Relaxed structures from a DFT study of these cases:
- Si on Zn's site with added H near the interface of amorphous Al2O3 on amorphous InGaZn4O7
- Si on Zn's site near the interface of amorphous Al2O3 on amorphous InGaZn4O7

They can include metastable forms and reference structures, such as a clean host or a free molecule. Learned potentials proposed many of the starting structures, and made any amorphous part.

A periodic cell (Al52Ga11HIn11O155SiZn43, charge +1), relaxed in r2SCAN:
274
Lattice="11 0 0 0 11 0 0 0 25.5228" pbc="T T T"
O 2.173 0.313 0.022
Al 3.611 1.353 0.043
Zn 3.551 4.378 0.031
Zn 0.541 1.316 0.186
O 5.499 3.871 0.173
O 8.553 7.761 0.188
Al 10.672 4.573 0.345
Zn 2.272 6.944 0.346
Zn 10.516 7.895 0.397
Zn 5.087 8.647 0.4
Ga 6.64 0.511 0.51
O 7.002 9.741 0.601
In 7.554 5.83 0.651
O 3.204 8.83 0.793
Zn 8.618 2.324 1.405
O 3.013 5.594 1.438
O 6.03 7.208 1.449
O 3.954 1.896 1.696
O 10.423 1.569 1.842
O 6.871 1.39 2.119
O 7.754 4.003 2.059
O 10.854 4.479 2.143
O 0.89 7.603 2.068
In 7.757 8.469 2.135
In 5.689 3.212 2.271
Zn 4.475 6.52 2.376
Zn 1.374 5.703 2.56
O 8.736 6.631 2.592
Zn 2.361 8.9 2.625
Zn 10.713 10.915 2.804
Ga 3.063 0.979 3.041
O 9.548 9.375 3.011
O 1.683 10.703 3.046
Zn 0.365 2.785 3.154
O 4.907 4.903 3.353
Zn 10.502 7.674 3.462
In 8.971 4.822 3.606
O 3.831 7.924 3.61
O 6.978 9.569 3.708
Zn 6.351 0.606 3.818
O 2.188 2.462 3.813
O 4.431 10.993 3.786
O 5.438 2.519 4.419
O 1.986 5.49 4.432
Zn 5.239 9.014 4.439
O 10.229 3.397 4.704
In 3.468 3.873 4.7
Ga 8.683 10.025 4.656
O 10.319 0.182 4.819
Zn 5.771 5.813 4.846
O 1.02 8.423 4.779
O 9.991 6.375 5.044
Zn 2.679 7.301 5.071
Zn 1.118 10.393 5.133
O 7.605 5.032 5.248
O 7.693 0.48 5.338
Zn 4.356 0.663 5.634
O 6.426 7.407 5.649
In 0.418 4.85 5.715
Zn 9.473 1.62 5.899
Ga 8.207 6.86 5.892
O 8.949 8.712 5.959
O 2.507 0.328 6.134
O 4.692 4.735 6.135
In 6.485 3.296 6.166
O 5.019 9.809 6.208
In 10.877 8.014 6.503
O 1.879 3.629 6.644
O 3.388 7.714 6.823
Zn 6.624 10.861 6.858
O 5.45 1.526 7.04
Zn 1.569 1.697 7.015
O 8.251 2.521 7.135
Zn 5.44 8.18 7.282
Zn 2.995 9.658 7.284
O 0.651 6.222 7.378
O 0.913 9.508 7.444
O 10.755 1.51 7.581
O 8.8 6.802 7.718
Zn 4.805 5.261 8.023
O 6.325 4.089 8.204
Zn 2.406 6.854 8.202
O 6.745 9.658 8.364
Ga 2.06 3.903 8.499
Zn 4.262 1.263 8.554
Zn 9.749 2.842 8.567
Zn 0.108 10.842 8.563
Zn 7.026 2.346 8.748
O 5.806 6.861 8.714
Zn 7.424 5.604 8.779
Zn 10.343 5.685 8.792
O 2.595 2.177 8.868
In 8.381 8.582 8.87
O 3.921 10.366 8.871
O 3.193 5.197 9.105
O 0.482 4.087 9.413
O 8.897 4.463 9.416
O 9.572 10.113 9.652
O 2.397 7.804 9.81
O 5.709 1.465 9.9
Zn 5.677 10.283 10.043
O 8.592 2.031 10.069
O 1.206 0.06 10.188
O 10.632 6.996 10.292
O 8.066 7.052 10.33
Zn 5.771 7.383 10.608
In 2.88 9.703 10.606
Ga 8.585 0.346 10.809
In 2.157 1.791 10.966
Ga 8.387 3.692 11.098
Ga 1.294 7.288 11.119
Zn 3.509 5.132 11.179
Si 9.335 6.899 11.345
O 4.71 8.915 11.262
Zn 10.919 10.122 11.349
O 7.151 10.418 11.287
Ga 5.413 2.517 11.367
O 6.594 3.972 11.357
Zn 0.384 4.477 11.381
O 3.708 3.23 11.478
O 3.498 0.394 11.751
O 9.521 5.295 11.853
O 4.92 6.146 11.942
H 6.796 7.895 12.049
O 1.203 8.88 12.005
O 0.629 2.711 12.073
O 1.725 5.759 12.068
O 9.767 0.357 12.213
O 9.485 8.108 12.404
O 8.495 2.741 12.806
Zn 6.447 5.385 12.841
Zn 7.248 9.271 12.849
Zn 4.649 7.828 12.992
O 5.664 1.63 13.069
Ga 10.177 1.985 13.097
Al 4.13 0.552 13.367
Zn 0.009 8.484 13.612
O 7.884 6.169 13.837
Zn 9.583 5.383 13.936
O 2.909 7.551 13.857
Ga 7.108 2.466 14.043
Zn 4.293 3.283 14.053
Al 1.993 6.062 14.103
O 3.174 1.7 14.192
Zn 1.545 2.717 14.173
O 6.134 4.054 14.334
O 2.703 4.428 14.257
O 0.217 6.647 14.296
O 4.156 10.024 14.3
O 0.189 1.279 14.393
O 10.505 3.777 14.352
O 6.011 8.118 14.39
O 7.119 10.394 14.53
O 1.135 9.619 14.74
Al 2.78 8.971 14.893
Al 7.436 7.288 15.127
Al 5.653 9.665 15.334
Al 0.302 10.988 15.505
O 7.772 1.793 15.623
Al 8.041 0.072 15.852
O 8.964 7.823 15.878
O 9.665 10.394 15.899
O 1.836 5.997 16.046
Al 10.693 3.737 16.093
Al 5.882 4.704 16.095
O 4.352 5.657 16.055
Al 0.188 6.671 16.128
O 4.542 3.203 16.154
Al 2.95 4.394 16.179
O 1.449 3.239 16.26
O 6.854 6.276 16.431
O 3.153 8.522 16.537
O 5.29 0.107 16.564
O 10.049 5.388 16.585
O 6.403 8.882 16.785
O 7.392 4.024 16.946
O 0.901 0.477 17.004
Al 9.703 8.962 16.958
Al 4.79 1.738 17.105
O 0.31 8.193 17.066
O 9.828 2.762 17.208
Al 1.56 1.955 17.523
Al 7.943 2.382 17.485
Al 8.42 5.363 17.515
Al 3.506 6.426 17.462
O 7.729 0.088 17.662
Al 1.922 8.68 17.8
O 3.238 1.512 17.937
Al 6.414 7.465 17.919
O 3.06 4.684 17.966
Al 6.091 10.252 18.011
O 6.122 2.28 18.19
O 4.992 6.572 18.506
O 2.407 7.215 18.606
O 7.764 6.589 18.671
O 9.438 9.42 18.665
O 1.051 2.903 18.923
O 2.19 10.038 18.853
O 8.755 1.889 19.116
Al 10.155 3.06 19.088
O 9.143 4.555 19.057
O 5.997 8.838 19.146
Al 8.94 0.134 19.246
O 5.064 0.126 19.336
Al 3.304 0.34 19.265
Al 2.482 4.138 19.516
Al 5.729 3.058 19.708
O 3.922 3.063 20.119
O 6.433 4.648 20.06
O 1.119 5.287 20.056
Al 5.182 5.893 20.127
O 0.709 8.401 20.15
Al 9.982 8.47 20.054
Al 8.204 5.587 20.168
O 10.657 0.246 20.264
Al 1.997 6.959 20.324
Al 1.161 10.131 20.43
O 9.402 6.931 20.503
O 7.736 10.793 20.549
Al 5.018 8.619 20.602
O 3.549 5.553 20.656
O 2.426 0.415 20.806
Al 6.085 0.32 20.868
O 10.495 3.04 20.944
O 3.285 8.324 20.987
O 5.905 2.046 21.153
O 5.832 7.135 21.226
Al 0.526 4.381 21.419
O 9.489 9.162 21.635
Al 10.723 1.437 21.662
O 5.277 9.969 21.683
Al 4.273 2.605 21.855
O 2.136 3.768 22.044
O 8.331 5.537 22.041
O 1.802 6.635 22.144
Al 9.015 7.287 22.202
Al 8.391 10.473 22.221
O 0.936 10.05 22.367
O 9.217 1.119 22.517
Al 3.255 5.324 22.513
Al 2.333 0.308 22.59
O 3.95 1.134 22.789
O 4.692 4.067 22.825
Al 2.945 8.061 22.758
O 1.043 1.602 22.943
O 6.825 0.306 23.01
O 10.755 4.819 22.973
O 7.617 7.919 23.03
Al 5.952 7.209 23.105
O 4.182 6.822 23.184
Al 8.932 4.571 23.348
O 10.411 7.495 23.311
O 7.533 3.366 23.411
Al 10.603 9.31 23.382
Al 5.054 10.558 23.402
O 3.24 9.84 23.508
Al 7.889 1.647 23.551
Al 0.795 6.35 23.663
Al 1.617 3.253 23.766
O 8.953 9.943 23.895
Al 6.021 4.203 24.006
O 2.256 5.083 24.099
O 5.746 8.864 24.119
O 6.508 5.868 24.231
O 1.911 7.864 24.239
Al 7.688 8.891 24.561
O 2.994 2.727 24.754
Al 2.112 9.567 25.028
O 5.04 0.411 25.101
O 0.37 3.148 25.108
O 9.058 4.729 25.136
O 0.285 9.555 25.099
O 8.023 1.471 25.281
O 0.337 6.136 25.44

A periodic cell (Al52Ga11HIn11O155SiZn43, charge +1), relaxed in r2SCAN:
274
Lattice="11 0 0 0 11 0 0 0 25.5228" pbc="T T T"
O 2.172 0.306 0.02
Al 3.61 1.346 0.041
Zn 3.55 4.37 0.031
Zn 0.54 1.309 0.181
O 5.498 3.864 0.172
O 8.552 7.754 0.186
Al 10.67 4.567 0.344
Zn 2.272 6.935 0.342
Zn 10.515 7.888 0.398
Zn 5.085 8.64 0.398
Ga 6.638 0.504 0.51
In 7.552 5.823 0.65
O 7.001 9.734 0.599
O 3.202 8.822 0.791
Zn 8.616 2.317 1.402
O 3.011 5.588 1.437
O 6.028 7.202 1.447
O 3.953 1.89 1.694
O 10.421 1.563 1.837
O 6.87 1.381 2.118
O 7.754 3.996 2.056
O 10.853 4.472 2.143
O 0.888 7.597 2.071
In 7.754 8.461 2.133
In 5.691 3.206 2.269
Zn 4.472 6.514 2.375
Zn 1.372 5.697 2.559
O 8.732 6.624 2.591
Zn 2.362 8.891 2.621
Zn 10.706 10.906 2.793
Ga 3.062 0.973 3.037
O 9.547 9.367 3.007
O 1.681 10.696 3.038
Zn 0.362 2.776 3.152
O 4.904 4.898 3.35
Zn 10.499 7.666 3.463
In 8.969 4.814 3.605
O 3.829 7.918 3.611
O 6.976 9.565 3.704
Zn 6.343 0.607 3.822
O 2.185 2.452 3.815
O 4.424 10.989 3.793
O 5.448 2.518 4.408
O 1.985 5.482 4.431
Zn 5.246 8.999 4.442
O 10.226 3.387 4.703
In 3.468 3.864 4.696
Ga 8.68 10.019 4.651
O 10.316 0.175 4.812
Zn 5.77 5.802 4.844
O 1.017 8.418 4.786
O 9.991 6.367 5.041
Zn 2.677 7.294 5.072
Zn 1.117 10.386 5.106
O 7.604 5.025 5.248
O 7.691 0.472 5.339
Zn 4.338 0.63 5.645
O 6.421 7.398 5.646
In 0.417 4.839 5.712
Zn 9.469 1.609 5.899
Ga 8.203 6.853 5.888
O 8.946 8.704 5.952
O 2.488 0.299 6.144
O 4.689 4.725 6.133
In 6.481 3.284 6.164
O 5.024 9.794 6.208
In 10.871 8.004 6.506
O 1.875 3.613 6.642
O 3.382 7.703 6.827
Zn 6.622 10.854 6.858
O 5.436 1.515 7.03
Zn 1.563 1.683 7.016
O 8.246 2.51 7.136
Zn 5.433 8.172 7.284
Zn 2.97 9.638 7.302
O 0.649 6.207 7.376
O 0.904 9.468 7.489
O 10.748 1.493 7.581
O 8.799 6.797 7.713
Zn 4.802 5.253 8.021
O 6.322 4.082 8.2
Zn 2.396 6.845 8.206
O 6.746 9.655 8.369
Ga 2.057 3.891 8.496
Zn 4.259 1.252 8.552
Zn 9.748 2.83 8.567
Zn 0.1 10.83 8.57
O 5.805 6.854 8.714
Zn 7.027 2.343 8.75
Zn 7.422 5.597 8.777
Zn 10.341 5.672 8.789
O 2.59 2.164 8.866
In 8.38 8.575 8.868
O 3.917 10.355 8.872
O 3.191 5.185 9.102
O 0.479 4.072 9.412
O 8.894 4.454 9.412
O 9.563 10.105 9.662
O 2.416 7.785 9.822
O 5.705 1.461 9.896
Zn 5.676 10.279 10.044
O 8.591 2.024 10.071
O 1.203 0.05 10.193
O 8.069 7.043 10.327
O 10.636 6.982 10.287
Zn 5.769 7.379 10.607
In 2.878 9.694 10.61
Ga 8.581 0.341 10.816
In 2.154 1.783 10.966
Ga 8.386 3.685 11.098
Ga 1.295 7.278 11.12
Zn 3.508 5.126 11.176
Si 9.339 6.889 11.34
O 4.712 8.911 11.268
O 7.139 10.429 11.298
Ga 5.41 2.51 11.365
O 6.592 3.965 11.355
Zn 0.384 4.468 11.38
Zn 10.915 10.113 11.354
O 3.705 3.223 11.476
O 3.498 0.388 11.75
O 9.521 5.285 11.85
O 4.92 6.14 11.941
H 6.803 7.892 12.042
O 1.205 8.871 12.003
O 0.629 2.703 12.075
O 1.724 5.749 12.07
O 9.766 0.35 12.217
O 9.494 8.095 12.399
O 8.492 2.734 12.806
Zn 6.446 5.377 12.84
Zn 7.23 9.27 12.849
Zn 4.644 7.818 12.993
O 5.661 1.625 13.069
Ga 10.174 1.98 13.1
Al 4.128 0.545 13.367
Zn 0.009 8.475 13.612
O 7.882 6.163 13.835
Zn 9.582 5.377 13.934
O 2.906 7.543 13.858
Ga 7.105 2.459 14.043
Zn 4.292 3.275 14.053
Al 1.991 6.053 14.103
O 3.173 1.692 14.193
Zn 1.545 2.709 14.172
O 6.133 4.048 14.334
O 2.702 4.419 14.258
O 0.216 6.638 14.297
O 4.153 10.017 14.3
O 0.187 1.274 14.396
O 10.501 3.77 14.351
O 6.009 8.112 14.387
O 7.112 10.39 14.531
O 1.133 9.613 14.739
Al 2.777 8.964 14.893
Al 7.433 7.282 15.125
Al 5.648 9.659 15.335
Al 0.299 10.981 15.505
O 7.77 1.787 15.623
Al 8.037 0.066 15.852
O 8.96 7.816 15.878
O 9.662 10.387 15.898
O 1.835 5.989 16.047
Al 10.691 3.73 16.092
Al 5.88 4.697 16.095
O 4.35 5.65 16.055
Al 0.188 6.663 16.129
O 4.541 3.196 16.154
Al 2.948 4.386 16.179
O 1.447 3.231 16.26
O 6.851 6.27 16.429
O 3.151 8.515 16.537
O 5.286 0.1 16.565
O 10.047 5.38 16.585
O 6.399 8.874 16.785
O 7.39 4.018 16.945
O 0.899 0.469 17.005
Al 9.701 8.955 16.957
Al 4.787 1.732 17.105
O 0.308 8.185 17.066
O 9.826 2.756 17.208
Al 1.557 1.947 17.523
Al 7.941 2.377 17.485
Al 8.419 5.357 17.515
Al 3.504 6.418 17.462
O 7.726 0.081 17.662
Al 1.92 8.673 17.801
O 3.236 1.506 17.937
Al 6.412 7.457 17.918
O 3.058 4.676 17.966
Al 6.089 10.245 18.011
O 6.121 2.273 18.189
O 4.989 6.565 18.505
O 2.404 7.207 18.605
O 7.762 6.582 18.67
O 9.436 9.413 18.664
O 1.049 2.896 18.923
O 2.189 10.031 18.853
O 8.753 1.882 19.116
Al 10.153 3.053 19.088
O 9.141 4.548 19.056
O 5.995 8.83 19.145
Al 8.938 0.127 19.245
O 5.063 0.12 19.337
Al 3.302 0.333 19.265
Al 2.479 4.13 19.516
Al 5.727 3.051 19.707
O 3.921 3.056 20.119
O 6.431 4.642 20.06
O 1.117 5.28 20.055
Al 5.18 5.886 20.127
O 0.708 8.395 20.148
Al 9.98 8.463 20.053
Al 8.202 5.58 20.167
O 10.655 0.239 20.264
Al 1.996 6.952 20.323
Al 1.16 10.124 20.429
O 9.4 6.925 20.501
O 7.734 10.786 20.548
Al 5.016 8.612 20.601
O 3.547 5.547 20.655
O 2.424 0.409 20.806
Al 6.083 0.313 20.869
O 10.493 3.033 20.944
O 3.283 8.317 20.986
O 5.904 2.039 21.153
O 5.83 7.128 21.225
Al 0.524 4.374 21.419
O 9.487 9.155 21.634
Al 10.721 1.43 21.661
O 5.275 9.962 21.683
Al 4.272 2.598 21.855
O 2.134 3.762 22.043
O 8.329 5.53 22.04
O 1.8 6.628 22.143
Al 9.014 7.28 22.201
Al 8.389 10.466 22.219
O 0.934 10.043 22.367
O 9.215 1.112 22.516
Al 3.253 5.318 22.512
Al 2.331 0.302 22.59
O 3.948 1.127 22.789
O 4.69 4.061 22.824
Al 2.943 8.055 22.756
O 1.041 1.595 22.943
O 6.824 0.299 23.008
O 10.753 4.813 22.972
O 7.616 7.913 23.028
Al 5.95 7.202 23.104
O 4.18 6.815 23.184
Al 8.93 4.564 23.347
O 10.409 7.488 23.311
O 7.532 3.36 23.41
Al 10.601 9.303 23.381
Al 5.053 10.55 23.401
Al 7.887 1.641 23.549
O 3.238 9.833 23.506
Al 0.792 6.343 23.662
Al 1.615 3.247 23.765
O 8.952 9.937 23.894
Al 6.019 4.197 24.005
O 2.255 5.077 24.098
O 5.744 8.857 24.117
O 6.506 5.862 24.23
O 1.909 7.858 24.237
Al 7.686 8.884 24.56
O 2.992 2.721 24.753
Al 2.11 9.56 25.026
O 5.038 0.403 25.1
O 0.368 3.142 25.106
O 9.057 4.723 25.134
O 0.283 9.549 25.099
O 8.02 1.463 25.279
O 0.335 6.13 25.439

A periodic cell (Al52Ga11HIn11O155SiZn43, charge +1), relaxed in r2SCAN:
274
Lattice="11 0 0 0 11 0 0 0 25.5228" pbc="T T T"
O 2.181 0.322 0
Al 3.621 1.355 0.029
Zn 3.574 4.39 0.036
Zn 0.542 1.319 0.147
O 5.522 3.892 0.166
O 8.558 7.751 0.171
Al 10.675 4.581 0.344
Zn 2.275 6.936 0.331
Zn 10.516 7.903 0.422
Zn 5.087 8.633 0.377
Ga 6.642 0.495 0.511
O 7.003 9.727 0.587
In 7.552 5.811 0.651
O 3.207 8.829 0.787
Zn 8.62 2.299 1.406
O 2.999 5.594 1.435
O 6.007 7.192 1.428
O 3.967 1.869 1.691
O 10.423 1.541 1.802
O 6.875 1.349 2.127
O 7.762 3.968 2.051
O 10.851 4.463 2.138
O 0.87 7.593 2.098
In 7.741 8.435 2.112
In 5.711 3.184 2.256
Zn 4.466 6.504 2.377
Zn 1.361 5.692 2.559
O 8.69 6.585 2.565
Zn 2.371 8.861 2.609
Zn 10.678 10.87 2.727
Ga 3.057 0.944 3.014
O 9.539 9.328 2.963
O 1.667 10.664 3.002
Zn 0.339 2.751 3.131
O 4.886 4.863 3.314
Zn 10.486 7.644 3.506
In 8.954 4.795 3.612
O 3.8 7.887 3.629
O 6.951 9.547 3.664
Zn 6.301 0.594 3.841
O 2.159 2.401 3.796
O 4.382 10.969 3.829
O 5.466 2.492 4.378
O 1.977 5.442 4.425
Zn 5.261 8.934 4.436
In 3.451 3.811 4.644
Ga 8.656 9.979 4.606
O 10.203 3.334 4.682
O 10.292 0.139 4.758
Zn 5.753 5.746 4.815
O 0.973 8.391 4.853
O 9.974 6.303 5.027
Zn 1.098 10.358 5
Zn 2.639 7.263 5.093
O 7.667 0.403 5.341
O 7.578 4.994 5.251
O 6.373 7.358 5.602
Zn 4.26 0.493 5.707
In 0.408 4.777 5.691
Zn 9.43 1.54 5.868
Ga 8.157 6.823 5.899
O 8.93 8.635 5.857
In 6.456 3.231 6.139
O 4.655 4.661 6.082
O 2.398 0.149 6.201
O 5.034 9.724 6.204
O 1.839 3.51 6.627
In 10.802 7.958 6.561
O 3.312 7.638 6.867
Zn 6.626 10.764 6.87
O 5.398 1.428 7.04
Zn 1.5 1.593 7.029
O 8.198 2.437 7.091
Zn 5.365 8.1 7.236
O 0.613 6.123 7.36
Zn 2.843 9.532 7.391
O 10.688 1.347 7.586
O 8.72 6.797 7.732
O 0.875 9.205 7.77
Zn 4.689 5.113 7.961
O 6.242 4.003 8.184
Zn 2.293 6.793 8.254
O 6.718 9.585 8.411
Zn 9.679 2.736 8.507
Ga 2.021 3.794 8.48
Zn 4.224 1.125 8.565
O 5.654 6.75 8.63
Zn 0.068 10.723 8.626
Zn 6.922 2.256 8.701
Zn 10.258 5.539 8.69
Zn 7.305 5.537 8.844
O 2.569 2.068 8.863
O 3.863 10.237 8.922
O 3.127 5.099 9.11
In 8.284 8.471 9.067
O 8.818 4.368 9.305
O 0.427 3.923 9.373
O 9.542 10.015 9.716
O 5.662 1.338 9.936
O 8.464 1.95 9.991
O 2.618 7.609 9.972
Zn 5.694 10.208 10.084
O 10.65 6.811 10.187
O 1.183 10.972 10.245
Zn 4.889 7.258 10.277
O 7.991 6.869 10.426
In 2.842 9.653 10.697
Ga 8.578 0.303 10.78
In 2.126 1.714 10.964
Ga 8.353 3.565 11.04
Ga 1.242 7.204 11.115
O 6.562 3.913 11.303
Zn 0.443 4.381 11.301
Zn 3.472 5.027 11.312
Si 9.368 6.624 11.306
O 4.753 8.874 11.296
O 7.222 10.252 11.308
Ga 5.402 2.449 11.374
O 3.696 3.143 11.479
Zn 10.843 10.097 11.468
O 9.548 4.971 11.722
O 3.45 0.331 11.839
O 4.914 6.153 11.937
O 1.164 8.796 11.991
O 9.847 0.597 12.052
O 1.721 5.711 12.103
O 0.756 2.716 12.18
H 9.378 8.149 12.547
Zn 6.489 5.334 12.748
O 8.433 2.696 12.833
Zn 4.771 7.847 13.021
O 9.454 9.064 12.999
O 5.65 1.617 13.102
Ga 10.179 2.089 13.134
Zn 7.575 9.643 13.075
Al 4.123 0.553 13.425
O 7.929 6.199 13.718
Zn 9.672 5.457 13.788
Zn 0.173 8.627 13.772
O 3.001 7.572 13.879
Ga 7.107 2.454 14.106
Zn 4.324 3.271 14.107
Al 2.035 6.086 14.096
O 6.339 8.365 14.14
Zn 1.589 2.71 14.154
O 2.741 4.441 14.249
O 3.204 1.684 14.306
O 10.481 3.826 14.338
O 6.157 4.083 14.322
O 0.257 6.731 14.272
O 4.248 10.015 14.345
O 0.158 1.317 14.434
O 7.158 10.714 14.641
O 1.323 9.742 14.844
Al 7.546 7.327 15.027
Al 2.9 8.961 14.969
Al 5.769 9.818 15.32
Al 0.362 0.059 15.569
O 7.827 1.936 15.742
O 9.024 7.825 15.896
O 9.717 10.439 15.946
Al 8.144 0.225 15.979
O 4.335 5.709 16.017
O 1.834 6.025 16.015
Al 10.723 3.79 16.074
Al 5.893 4.803 16.064
Al 0.2 6.729 16.104
O 1.468 3.281 16.247
O 4.584 3.266 16.175
Al 2.966 4.44 16.174
O 6.774 6.411 16.285
O 5.299 0.182 16.593
O 10.103 5.437 16.591
O 3.207 8.438 16.605
O 6.379 8.937 16.73
O 7.398 4.183 16.97
Al 9.727 8.992 16.977
O 0.879 0.573 17.086
Al 4.825 1.81 17.136
O 0.347 8.241 17.056
O 9.845 2.882 17.235
Al 3.508 6.504 17.426
Al 1.597 2.035 17.543
Al 7.962 2.562 17.528
Al 8.535 5.409 17.544
O 7.74 0.066 17.722
Al 6.41 7.491 17.831
Al 1.935 8.685 17.841
O 3.266 1.57 17.952
O 3.067 4.736 17.952
Al 6.087 10.284 18.011
O 6.167 2.364 18.21
O 5.008 6.589 18.463
O 7.773 6.628 18.595
O 2.403 7.214 18.628
O 9.472 9.457 18.675
O 2.223 10.067 18.849
O 1.081 2.97 18.94
O 8.783 1.935 19.105
Al 10.192 3.105 19.105
O 9.164 4.602 19.089
O 5.979 8.854 19.102
Al 8.944 0.173 19.249
O 5.087 0.175 19.345
Al 3.325 0.381 19.268
Al 2.505 4.202 19.511
Al 5.744 3.109 19.734
O 3.94 3.108 20.119
O 6.449 4.705 20.065
O 1.122 5.319 20.075
Al 5.183 5.939 20.096
O 0.722 8.435 20.146
Al 9.993 8.521 20.068
Al 8.18 5.641 20.16
O 10.671 0.276 20.272
Al 2.004 6.982 20.339
Al 1.176 10.166 20.428
O 9.351 7.001 20.48
O 3.558 5.584 20.647
Al 5.026 8.654 20.582
O 7.754 10.824 20.56
O 2.438 0.447 20.806
Al 6.104 0.359 20.886
O 10.512 3.057 20.955
O 3.296 8.348 20.984
O 5.913 2.086 21.168
O 5.842 7.169 21.202
Al 0.551 4.39 21.429
Al 10.734 1.455 21.675
O 9.518 9.201 21.654
O 5.285 9.996 21.671
Al 4.263 2.635 21.858
O 8.36 5.561 22.032
O 2.164 3.782 22.051
O 1.817 6.656 22.149
Al 9.024 7.309 22.199
Al 8.402 10.496 22.232
O 0.95 10.075 22.372
O 9.228 1.14 22.532
Al 3.272 5.348 22.515
Al 2.343 0.328 22.595
O 3.957 1.156 22.79
O 4.7 4.093 22.823
Al 2.959 8.083 22.755
O 6.83 0.329 22.995
O 1.055 1.623 22.954
O 10.775 4.834 22.976
O 7.625 7.949 23.009
Al 5.964 7.23 23.087
O 4.196 6.842 23.174
Al 8.947 4.588 23.34
O 10.422 7.509 23.299
O 7.544 3.388 23.398
Al 10.61 9.326 23.383
Al 5.063 10.566 23.395
O 3.252 9.852 23.502
Al 7.888 1.67 23.55
Al 0.801 6.367 23.663
Al 1.635 3.276 23.775
O 8.958 9.96 23.906
Al 6.034 4.225 23.994
O 2.273 5.105 24.102
O 5.75 8.874 24.101
O 6.524 5.888 24.211
O 1.92 7.879 24.235
Al 7.698 8.893 24.557
O 3.012 2.744 24.759
Al 2.118 9.573 25.024
O 5.048 0.412 25.09
O 0.385 3.163 25.106
O 9.066 4.734 25.126
O 0.29 9.561 25.107
O 8.005 1.479 25.276
O 0.34 6.149 25.439
